Relaxed crystal structures

Hf3CAs (Cmcm), relaxed in r2SCAN:
{"group": "Cmcm", "cell": {"a": 3.451, "b": 11.051, "c": 8.657}, "sites": [["Hf", "4c", 0, 0.058, 0.25], ["Hf", "8f", 0, 0.3694, 0.0562], ["C", "4a", 0, 0, 0], ["As", "4c", 0, 0.7457, 0.25]]}
